Relaxed structures: VP

In VP, every V atom was replaced by Cr, Fe or Co. Each began in the structure of VP, and the atoms and the lattice relaxed within its symmetry.

VP (I41md), relaxed in PBEsol (our DFT code):
{"group": "I4_1md", "cell": {"a": 3.136, "c": 10.462}, "sites": [["P", "4a", 0, 0, 0.5823], ["V", "4a", 0, 0, 0.0009]]}

VP (I41md), relaxed in HSEsol (our DFT code):
{"group": "I4_1md", "cell": {"a": 3.115, "c": 10.314}, "sites": [["P", "4a", 0, 0, 0.5822], ["V", "4a", 0, 0, 0.001]]}

CrP (I41md), relaxed in r2SCAN (our DFT code):
{"group": "I4_1md", "cell": {"a": 3.023, "c": 10.606}, "sites": [["Cr", "4a", 0, 0, 0.9998], ["P", "4a", 0, 0, 0.5834]]}

CrP (I41md), relaxed in HSE06 (our DFT code):
{"group": "I4_1md", "cell": {"a": 2.996, "c": 10.464}, "sites": [["Cr", "4a", 0, 0, 0.0003], ["P", "4a", 0, 0, 0.5829]]}

CrP (I41md), relaxed in HSEsol (our DFT code):
{"group": "I4_1md", "cell": {"a": 2.975, "c": 10.384}, "sites": [["Cr", "4a", 0, 0, 0.0003], ["P", "4a", 0, 0, 0.5829]]}

FeP (I41md), spin-polarized, unstable to distortion according to a learned potential, relaxed in PBEsol (our DFT code):
{"group": "I4_1md", "cell": {"a": 2.908, "c": 10.855}, "sites": [["Fe", "4a", 0, 0, 0.9975], ["P", "4a", 0, 0, 0.5857]]}

FeP (I41md), spin-polarized, unstable to distortion according to a learned potential, relaxed in r2SCAN (our DFT code) (doubtful):
{"group": "I4_1md", "cell": {"a": 2.946, "c": 10.98}, "sites": [["Fe", "4a", 0, 0, 0.9983], ["P", "4a", 0, 0, 0.5849]]}

FeP (I41md), spin-polarized, unstable to distortion according to a learned potential, relaxed in HSE06 (our DFT code) (doubtful):
{"group": "I4_1md", "cell": {"a": 2.962, "c": 10.921}, "sites": [["Fe", "4a", 0, 0, 0.999], ["P", "4a", 0, 0, 0.5842]]}

FeP (I41md), spin-polarized, unstable to distortion according to a learned potential, relaxed in HSEsol (our DFT code) (doubtful):
{"group": "I4_1md", "cell": {"a": 2.93, "c": 10.809}, "sites": [["Fe", "4a", 0, 0, 0.9989], ["P", "4a", 0, 0, 0.5843]]}

CoP (I41md), unstable to distortion according to a learned potential, relaxed in PBEsol (our DFT code):
{"group": "I4_1md", "cell": {"a": 2.863, "c": 11.187}, "sites": [["Co", "4a", 0, 0, 0.9969], ["P", "4a", 0, 0, 0.5863]]}

CoP (I41md), unstable to distortion according to a learned potential, relaxed in LDA (VASP):
{"group": "I4_1md", "cell": {"a": 2.847, "c": 11.128}, "sites": [["Co", "4a", 0, 0, 0.9969], ["P", "4a", 0, 0, 0.5863]]}

CoP (I41md), unstable to distortion according to a learned potential, relaxed in r2SCAN (our DFT code):
{"group": "I4_1md", "cell": {"a": 2.904, "c": 11.061}, "sites": [["Co", "4a", 0, 0, 0.9978], ["P", "4a", 0, 0, 0.5854]]}

CrP (I41md), held on the lattice of VP, spin-polarized, relaxed in PBEsol (our DFT code):
{"group": "I4_1md", "cell": {"a": 3.137, "c": 10.458}, "sites": [["Cr", "4a", 0, 0, 0.0004], ["P", "4a", 0, 0, 0.5828]]}

CrP (I41md), held on the lattice of VP, spin-polarized, relaxed in HSE06 (our DFT code) (doubtful):
{"group": "I4_1md", "cell": {"a": 3.135, "c": 10.396}, "sites": [["Cr", "4a", 0, 0, 0.9998], ["P", "4a", 0, 0, 0.5834]]}

CrP (I41md), held on the lattice of VP, spin-polarized, relaxed in HSEsol (our DFT code) (doubtful):
{"group": "I4_1md", "cell": {"a": 3.116, "c": 10.309}, "sites": [["Cr", "4a", 0, 0, 0.9999], ["P", "4a", 0, 0, 0.5833]]}
